Relaxed structures from a DFT study of the gas-phase addition MoO2F2 + Si2H6 → Mo(SiH3O)2F2

They can include metastable forms and fragments. Learned potentials proposed many of the starting structures.

A free molecule (2 F, 6 H, 1 Mo, 2 O and 2 Si atoms, triplet), relaxed in ωB97X-D3(BJ):
13
pbc="F F F"
Mo 0.489 -0.925 -0.884
F -0.393 0.691 -1.318
F 0.963 -1.853 -2.423
O 1.86 -0.123 0.096
Si 2.148 1.484 0.425
H 2.312 2.239 -0.84
H 3.399 1.546 1.219
H 1.019 2.037 1.211
O -0.9 -1.624 0.148
Si -2.399 -0.994 0.507
H -2.236 0.266 1.272
H -3.107 -2.003 1.331
H -3.154 -0.741 -0.744

A free molecule (2 F, 6 H, 1 Mo, 2 O and 2 Si atoms, singlet), relaxed in ωB97X-D3(BJ):
13
pbc="F F F"
Mo -1.073 1.089 0.634
F -2.792 0.595 0.189
F -0.175 2.408 1.557
O -0.699 -0.315 1.792
Si 0.311 -1.611 1.553
H -0.32 -2.551 0.594
H 0.539 -2.274 2.858
H 1.595 -1.118 0.988
O -0.509 1.548 -1.075
Si 0.552 0.736 -2.062
H 1.932 0.914 -1.545
H 0.435 1.288 -3.431
H 0.204 -0.709 -2.051
